Relaxed structures: amorphous Hf49Ta32Lu19 oxide

A learned potential made each cell by melting and quenching, and DFT then relaxed it at 0 K.

A cell of the glass, with its volume free (Hf16Lu6O66Ta10), relaxed in r2SCAN+rVV10:
98
Lattice="11.0376 0 0 0 11.0376 0 0 0 11.0376" pbc="T T T"
Lu 10.043 0.605 0.031
O 8.588 4.593 0.138
O 2.026 5.407 0.067
O 0.545 2.307 0.198
O 3.339 2.676 0.531
O 4.436 6.958 0.492
Ta 2.559 7.067 0.693
O 5.802 9.431 0.845
O 5.832 3.437 0.957
O 8.206 1.882 1.083
Hf 6.313 7.504 1.205
Lu 1.5 3.782 1.318
Hf 4.145 10.384 1.252
O 5.499 1.015 1.399
Ta 7.679 3.633 1.379
O 0.616 7.277 1.515
Lu 7.424 10.729 1.722
O 2.984 8.863 1.795
O 9.642 10.877 2.009
O 6.951 5.679 2.144
O 3.118 0.805 2.209
Hf 4.376 2.571 2.431
O 7.753 8.511 2.357
O 2.693 6.445 2.648
O 0.345 4.66 2.945
O 2.468 2.988 3.195
Ta 0.621 6.556 3.215
O 5.325 7.742 3.17
O 7.963 3.742 3.324
O 1.232 10.672 3.419
O 4.947 4.276 3.548
Hf 10.452 0.355 3.677
Hf 3.39 8.052 3.743
O 6.436 10.38 3.681
O 10.649 2.29 3.875
Ta 6.544 5.09 3.939
O 10.051 7.073 4.034
Ta 2.697 0.553 4.051
O 4.588 1.489 4.192
Hf 7.031 8.48 4.189
O 1.343 8.072 4.402
O 3.726 10.024 4.379
O 8.589 0.678 4.531
Hf 1.093 3.537 4.692
O 1.604 5.569 4.929
O 6.758 6.615 5.105
Hf 5.536 0.034 5.344
Lu 8.82 2.784 5.269
O 1.834 1.539 5.453
O 6.971 4.008 5.524
O 8.654 8.892 5.499
O 10.612 10.327 5.525
O 3.796 7.248 5.552
Hf 10.692 8.198 5.606
O 5.999 9.154 5.976
O 10.674 3.612 6.159
O 2.645 3.752 6.204
Ta 8.798 10.74 6.216
Ta 3.015 5.665 6.295
O 7.034 0.864 6.451
O 4.079 0.277 6.741
O 4.872 5.364 6.813
O 10.37 6.615 6.757
O 4.933 2.76 6.938
O 9.611 1.279 6.96
Hf 3.054 2.006 7.174
Hf 5.936 7.354 7.168
Ta 6.267 3.974 7.371
O 8.182 3.237 7.481
O 0.685 8.593 7.584
O 2.192 6.067 7.872
O 8.178 10.373 8.044
Hf 10.42 2.979 8.086
O 7.669 7.92 8.096
O 6.725 5.624 8.266
O 1.237 2.271 8.427
Hf 0.316 6.58 8.396
O 4.764 8.263 8.367
Hf 7.666 1.39 8.458
O 2.259 10.838 8.51
Lu 4.466 10.298 8.606
O 10.378 4.844 8.865
O 3.706 2.144 9.086
O 6.4 3.021 9.186
Ta 1.061 9.576 9.223
O 6.08 0.517 9.408
O 10.261 10.036 9.372
O 9.322 1.864 9.458
Lu 8.44 5.857 9.502
Ta 8.551 8.934 9.474
O 9.939 7.51 9.55
O 1.843 8.087 10.109
Hf 2.066 1.452 10.205
Hf 5.162 2.01 10.485
O 3.764 0.113 10.553
O 7.581 7.556 10.654
O 8.191 10.283 10.763
O 1.072 10.822 10.8

A cell of the glass, with its volume free (Hf16Lu6O66Ta10), relaxed in r2SCAN+rVV10:
98
Lattice="10.774 0 0 0 10.774 0 0 0 10.774" pbc="T T T"
Ta 8.911 8.212 0.119
O 9.501 9.937 0.093
O 9.527 1.742 0.171
O 1.04 3.219 0.344
Ta 3.11 4.519 0.445
O 4.868 5.057 0.406
O 1.811 8.743 0.516
O 5.167 2.369 0.726
Hf 9.758 3.711 0.776
O 2.339 6.155 0.821
O 4.551 9.878 0.83
O 2.027 0.837 0.855
O 10.574 5.521 1.118
O 7.509 9.119 1.313
Hf 8.444 0.403 1.388
O 8.155 4.788 1.548
Ta 0.816 7.151 1.458
Hf 6.355 5.696 1.709
Hf 2.712 9.992 1.801
O 5.256 7.397 1.918
O 7.927 2.372 2.126
O 3.046 3.673 2.078
O 9.707 7.862 2.083
O 6.333 0.387 2.279
Ta 5.814 9.096 2.296
Ta 5.968 2.373 2.369
Lu 1.496 2.275 2.5
O 10.237 3.166 2.788
O 5.711 4.179 2.938
O 1.968 8.263 2.926
Lu 9.356 5.685 3.119
O 1.688 0.196 3.307
O 9.212 0.341 3.282
O 0.706 6.167 3.252
O 4.222 9.779 3.319
O 7.175 6.432 3.459
O 4.556 1.876 3.583
O 6.721 9.299 4.014
Ta 8.775 2.45 4.076
O 3.43 5.759 4.054
Lu 9.109 9.112 4.176
Ta 2.06 6.863 4.442
Hf 5.408 0.264 4.545
O 7.016 1.787 4.48
O 2.124 2.903 4.582
Lu 4.142 3.825 4.616
O 8.494 4.283 4.625
Hf 2.017 9.853 4.91
O 9.107 6.979 4.955
O 0.398 8.507 5.06
Hf 7.272 6.098 5.43
O 3.12 8.179 5.447
O 3.54 0.215 5.534
O 9.968 2.062 5.451
O 5.984 4.641 5.785
O 0.78 0.127 6.126
Hf 1.157 2.17 6.093
O 1.138 6.276 6.051
O 8.924 9.294 6.382
O 6.001 10.631 6.377
O 4.691 2.521 6.456
Hf 10.224 7.302 6.655
O 3.496 5.42 6.854
O 6.414 7.519 6.872
O 0.735 3.922 6.987
O 8.446 5.873 7.214
O 7.969 3.025 7.271
Ta 6.101 3.399 7.356
Lu 4.051 7.586 7.359
Hf 7.114 9.521 7.546
Lu 4.111 0.601 7.572
Hf 10.269 10.641 7.641
O 2.21 1.802 7.714
Hf 9.633 4.201 7.767
Ta 1.937 5.26 7.855
O 0.103 8.697 7.934
O 3.08 9.401 8.082
O 8.363 0.188 8.228
O 10.745 5.881 8.198
O 10.27 1.977 8.265
O 6.115 4.893 8.535
O 2.339 6.956 8.657
O 6.102 2.102 8.781
O 5.691 10.144 8.849
Ta 6.829 6.615 8.929
O 8.124 8.22 9.005
Hf 8.27 1.905 9.242
O 5.246 7.385 9.196
O 0.812 10.691 9.231
O 2.56 4.142 9.313
Hf 1.606 8.79 9.267
O 3.569 1.2 9.639
O 8.958 3.933 9.616
Hf 1.615 1.711 9.724
Hf 5.275 0.579 10.415
O 10.647 7.563 10.45
O 7.25 0.832 10.609
O 7.416 6.648 10.772

A cell of the glass, with its volume free (Hf16Lu7O70Ta11), relaxed in r2SCAN+rVV10:
104
Lattice="10.9985 0 0 0 10.9985 0 0 0 10.9985" pbc="T T T"
Lu 5.074 3.314 0.127
O 9.176 3.855 0.243
O 2.978 2.532 0.273
O 5.333 6.967 0.33
O 7.789 8.007 0.29
O 10.883 6.562 0.437
O 9.178 9.926 0.53
Hf 1.037 1.894 0.756
O 6.544 4.611 0.839
O 2.717 7.627 1.016
O 5.165 1.433 1.138
O 7.938 1.625 1.155
Ta 1.476 9.121 1.313
O 6.212 10.058 1.276
O 3.75 5.046 1.401
O 3.179 10.188 1.419
O 8.464 6.011 1.563
Hf 9.548 0.396 1.878
O 0.713 10.951 1.857
Lu 8.034 3.876 2.205
O 10.424 2.313 2.327
Hf 10.29 6.312 2.312
Ta 6.518 0.778 2.41
O 0.091 8.332 2.38
Lu 4.819 8.982 2.497
O 1.144 5.137 2.613
O 1.826 2.048 2.805
O 8.024 10.814 3.024
Ta 3.105 5.288 3.169
O 9.71 4.593 3.352
O 6.767 2.429 3.483
O 5.969 7.488 3.46
O 5.275 0.06 3.645
Hf 0.429 3.564 3.698
O 2.883 7.012 3.774
Ta 1.147 0.532 3.879
O 10.332 0.105 4.002
O 9.579 7.109 4.046
O 4.722 5.01 4.095
O 7.235 4.976 4.203
O 1.542 9.683 4.213
O 2.438 3.957 4.532
Lu 10.382 8.958 4.626
O 4.119 9.146 4.579
Ta 5.94 6.393 4.91
O 2.601 0.796 5.239
Hf 9 5.538 5.168
O 0.662 2.206 5.258
Hf 6.551 3.227 5.405
Hf 4.397 10.895 5.45
O 0.026 4.745 5.485
O 4.554 2.212 5.566
Hf 2.724 8.062 5.589
O 8.651 3.543 5.787
O 7.523 6.885 5.867
O 0.683 7.722 5.861
Ta 2.776 2.701 5.981
O 8.974 9.49 6.261
O 4.827 7.276 6.373
O 5.814 4.801 6.457
O 2.569 6.351 6.843
O 6.866 2.026 6.882
Hf 10.273 3.1 6.86
O 2.976 9.682 6.875
O 9.879 1.173 7.052
O 9.601 5.952 7.088
Ta 0.624 6.17 7.116
O 5.422 10.772 7.13
O 3.369 3.919 7.337
O 2.007 1.821 7.658
Ta 9.408 10.49 7.73
Hf 4.551 5.602 7.816
O 0.764 4.302 7.911
O 0.229 10.064 7.933
Lu 7.967 7.198 7.983
Lu 4.722 9.027 8.312
Hf 1.927 10.865 8.362
Hf 6.094 1.256 8.492
O 9.426 3.241 8.704
O 0.301 6.958 8.73
O 6.657 8.647 8.941
O 6.42 5.94 9.015
O 9.112 8.938 8.969
O 8.061 0.371 9.068
O 3.857 7.15 9.098
O 4.262 1.909 9.232
Hf 2.471 3.343 9.29
O 3.258 9.935 9.515
O 4.217 4.615 9.652
O 8.825 6.348 9.813
O 6.841 2.587 9.896
Lu 10.667 5.04 9.885
O 5.569 10.781 9.882
O 1.991 5.332 10.139
O 1.775 0.708 10.218
Ta 8.754 2.362 10.246
O 0.719 3.221 10.342
Hf 7.288 9.798 10.487
Hf 9.845 8.113 10.62
O 0.689 9.126 10.699
Ta 3.455 6.336 10.788
Hf 3.831 0.444 10.851
O 10.16 1.232 10.941
Ta 7.078 6.231 10.93

A cell of the glass, with its volume free (Hf16Lu6O66Ta10), relaxed in r2SCAN+rVV10:
98
Lattice="10.8098 0 0 0 10.8098 0 0 0 10.8098" pbc="T T T"
O 2.73 7.965 0.173
Hf 9.84 10.279 0.203
O 5.588 7.589 0.545
O 7.903 9.52 0.456
O 0.817 2.876 0.592
O 4.13 5.688 0.707
O 3.518 1.904 0.819
Hf 6.191 5.619 0.776
Lu 2.739 4.177 1.365
O 0.262 8.448 1.486
Ta 4.73 0.659 1.599
O 9.967 4.309 1.57
O 7.876 6.626 1.602
O 10.51 0.619 1.694
Ta 3.84 7.601 1.651
O 4.796 9.564 1.708
Lu 6.866 8.499 1.968
O 6.908 4.324 2.299
O 2.375 6.43 2.379
O 6.062 1.574 2.525
Ta 0.051 2.294 2.46
Hf 8.785 5.374 2.862
O 5.362 6.8 2.852
O 1.608 3.354 2.958
O 4.144 3.452 2.965
O 3.65 0.541 3.226
O 9.305 2.723 3.323
Hf 1.062 7.768 3.346
O 3.172 8.535 3.41
Ta 5.958 3.274 3.624
O 10.382 6.414 3.585
O 0.803 1.434 4.076
O 5.985 8.954 4.074
O 0.667 9.52 4.137
Hf 2.848 2.185 4.203
O 7.924 7.013 4.247
Ta 6.081 6.969 4.638
Hf 4.18 9.898 4.6
O 8.535 4.66 4.718
O 5.819 5.013 4.657
O 7.141 2.437 4.88
O 9.028 0.52 5.044
O 4.728 2.671 5.218
Hf 9.136 2.825 5.367
Hf 0.193 0.014 5.486
O 2.305 3.549 5.549
O 2.914 0.529 5.565
O 5.94 0.108 5.749
Lu 9.552 6.242 5.713
O 1.033 7.302 5.666
Hf 7.818 9.998 5.925
O 4.718 6.857 6.022
Lu 4.138 4.709 6.133
O 10.515 4.339 6.231
O 6.854 8.133 6.318
O 9.787 9.169 6.34
O 3.876 9.125 6.516
O 10.578 1.864 6.624
Hf 6.181 1.963 6.694
O 8.094 3.015 7.126
Ta 1.198 3.505 7.091
Ta 0.648 8.217 7.217
O 1.282 10.036 7.173
O 5.534 3.985 7.498
Hf 3.256 0.06 7.605
O 7.864 0.15 7.635
O 2.402 4.921 7.605
O 7.983 5.846 7.594
Ta 5.34 8.195 7.551
O 10.049 6.997 7.714
O 4.496 1.616 7.754
O 2.003 1.868 7.793
Lu 9.331 1.789 8.546
O 5.158 9.869 8.486
O 4.833 6.825 8.644
Hf 7.143 4.217 8.687
O 1.672 7.508 8.674
O 6.684 2.042 8.819
O 7.263 8.467 8.796
O 0.386 3.405 8.955
Ta 8.55 7.075 8.983
Lu 3.142 5.803 9.422
Hf 6.975 10.452 9.543
O 3.104 0.428 9.595
O 0.16 0.605 9.717
Hf 4.795 2.29 9.681
O 10.088 8.66 9.675
Hf 1.744 1.828 9.835
O 8.857 3.638 9.788
O 3.138 3.551 9.853
O 7.323 5.925 9.925
O 8.532 0.734 10.177
O 5.838 3.949 10.344
O 9.86 6.204 10.261
Ta 10.454 4.367 10.551
Hf 0.74 7.51 10.61
O 5.647 0.66 10.692
O 1.341 5.483 10.725

A cell of the glass, with its volume free (Hf16Lu6O66Ta10), relaxed in r2SCAN+rVV10:
98
Lattice="10.7861 0 0 0 10.7861 0 0 0 10.7861" pbc="T T T"
Hf 7.503 3.546 0.057
Hf 9.626 6.113 0.109
O 3.035 7.325 0.366
Lu 10.241 9.21 0.441
O 5.462 9.54 0.419
O 0.223 4.563 0.472
O 8.149 10.035 0.585
Ta 10.611 2.657 0.721
Ta 2.017 0.626 0.819
Ta 7.046 8.471 0.848
O 0.335 7.2 0.972
Hf 5.216 0.614 1.212
O 3.29 4.565 1.206
O 8.637 7.508 1.178
O 0.012 0.57 1.305
O 1.696 2.579 1.323
O 8.445 4.938 1.29
Ta 5.115 4.899 1.536
Hf 1.864 6.111 1.508
O 5.611 6.663 1.541
O 3.397 10.333 1.558
O 6.483 3.5 1.906
Lu 4.122 8.358 1.939
O 9.513 2.68 2.227
O 6.767 0.81 2.509
O 6.401 8.738 2.617
O 4.459 1.896 2.692
O 9.918 9.167 2.825
Lu 8.903 0.422 2.873
Hf 2.811 3.094 2.923
O 2.035 0.943 3.024
O 2.594 7.197 3.028
O 1.567 4.744 3.177
O 4.551 4.438 3.39
Lu 8.838 4.914 3.424
Hf 6.238 2.413 3.687
O 7.882 6.993 4.053
O 4.26 9.072 4.074
O 10.425 6.377 4.159
O 7.019 4.297 4.301
Ta 9.438 8.038 4.254
O 10.42 0.83 4.414
O 7.954 1.753 4.587
Hf 6.142 8.485 4.598
O 8.031 9.536 4.583
Ta 1.483 0.512 4.739
O 1.437 9.439 4.721
O 2.049 2.828 4.806
O 10.014 3.766 4.915
O 4.999 6.77 4.859
Hf 2.8 7.959 4.947
Hf 0.931 4.755 5.112
Ta 5.463 4.973 5.24
O 5.079 2.893 5.369
O 3.096 0.782 5.817
Hf 9.472 1.957 5.857
O 3.673 4.831 5.968
O 5.978 10.092 6.007
O 1.599 6.545 6.092
O 9.674 8.472 6.183
Hf 3.356 2.782 6.517
O 6.796 7.793 6.682
O 3.359 8.672 6.703
Hf 7.95 9.651 6.674
O 0.54 1.034 6.775
O 6.494 5.069 6.844
O 1.549 4.007 6.95
Hf 4.26 10.444 7.073
O 8.513 0.679 7.161
O 9.349 5.869 7.2
O 9.242 3.183 7.416
O 4.711 1.575 7.714
Hf 2.765 5.519 7.727
Hf 10.68 7.363 7.728
Ta 8.112 4.553 7.792
O 0.869 9.097 8.023
O 4.356 6.731 8.329
O 3.617 3.796 8.41
Ta 5.933 7.873 8.404
O 2.699 10.764 8.446
Ta 0.823 0.224 8.512
O 7.28 9.508 8.556
O 4.77 9.3 8.745
O 6.918 3.117 8.77
O 1.485 6.589 8.788
Lu 2.73 8.463 9.232
Lu 8.043 0.613 9.37
Hf 4.922 2.625 9.388
O 9.753 7.584 9.45
O 9.963 10.519 9.385
O 8.391 5.029 9.6
O 1.025 1.592 9.948
O 6.718 7.347 10.009
O 9.101 2.352 10.34
O 5.552 4.324 10.529
O 6.385 1.601 10.627
O 1.516 9.837 10.573
O 3.751 1.523 10.75

A cell of the glass, with its volume free (Hf16Lu7O70Ta11), relaxed in r2SCAN+rVV10:
104
Lattice="11.0521 0 0 0 11.0521 0 0 0 11.0521" pbc="T T T"
O 10.007 7.806 0.019
O 6.164 3.055 0.095
Ta 0.402 9.101 0.142
Lu 7.638 1.409 0.215
O 0.487 1.821 0.212
Hf 10.789 5.938 0.291
O 7.954 10.351 0.561
Hf 4.774 4.441 0.868
Lu 7.484 6.582 1.052
O 1.034 7.352 1.477
O 1.382 10.081 1.455
O 3.574 0.302 1.629
O 3.124 5.498 1.564
O 9.03 2.205 1.789
O 10.943 4.484 1.895
Hf 10.936 2.406 2.011
O 5.953 5.472 2.177
O 6.922 1.083 2.256
O 3.812 8.3 2.302
O 9.173 6.382 2.453
Ta 2.567 6.971 2.542
Hf 7.635 10.118 2.489
O 4.574 3.201 2.589
O 7.104 8.142 2.584
O 1.821 2.162 2.782
Ta 1.998 0.181 2.867
Hf 5.056 1.074 2.922
O 0.014 0.546 3.047
O 9.547 9.15 2.967
O 5.668 10.174 3.13
Ta 9.608 4.757 3.364
O 7.798 4.172 3.563
Hf 5.41 8.124 3.784
Lu 8.123 2.038 3.939
Hf 5.74 4.531 3.967
O 4.199 6.295 4.02
O 10.217 3.021 4.078
O 8.595 11.038 4.071
O 3.396 0.825 4.176
Lu 8.633 7.571 4.245
O 1.397 9.898 4.165
Ta 10.373 10.246 4.337
O 1.89 7.199 4.401
O 5.935 2.252 4.484
Hf 2.701 2.818 4.526
O 1.618 4.578 4.488
O 6.641 6.408 4.59
O 10.036 5.652 4.896
O 6.803 8.867 5.247
O 4.279 9.067 5.156
O 4.062 4.145 5.265
O 10.338 8.561 5.367
Ta 2.858 5.768 5.479
Hf 2.392 9.019 5.866
O 10.199 0.103 6.049
O 1.527 2.332 5.975
O 6.525 4.288 6.072
O 8.036 1.788 6.198
Lu 0.146 4.114 6.261
O 8.543 7.056 6.398
Hf 5.986 2.229 6.613
Ta 6.941 6.088 6.576
O 1.984 10.762 6.569
O 5.866 0.186 6.65
O 3.053 7.182 6.675
Ta 5.649 9.419 6.754
O 2.096 4.92 7.084
O 5.54 7.189 7.09
Ta 10.373 7.575 7.145
Ta 9.367 1.114 7.409
O 4.074 2.089 7.387
O 1.074 8.342 7.413
O 9.948 2.963 7.636
O 10.702 5.827 7.554
O 3.87 9.294 7.633
Hf 2.189 1.242 7.691
O 7.232 5.839 8.433
O 6.686 9.048 8.35
O 0.1 0.948 8.482
O 6.518 2.74 8.463
O 9.565 8.433 8.526
O 1.552 2.986 8.638
O 8.381 0.178 8.716
Hf 2.712 7.919 8.774
O 3.829 6.243 9.014
Hf 2.233 4.864 9.182
Hf 5.742 7.232 9.308
O 3.064 0.677 9.509
Lu 4.744 2.139 9.559
Ta 10.937 2.537 9.647
Lu 7.531 4.22 9.765
Hf 8.384 9.422 9.792
O 1.362 6.64 9.858
O 1.877 9.334 10.029
O 9.065 2.611 10.064
O 4.338 8.557 10.111
O 0.364 4.383 10.183
O 3.589 3.831 10.32
O 10.272 10.295 10.539
O 5.465 0.374 10.641
O 7.172 7.987 10.558
O 5.95 5.667 10.677
Hf 3.786 10.41 10.781
O 8.913 5.335 11.016
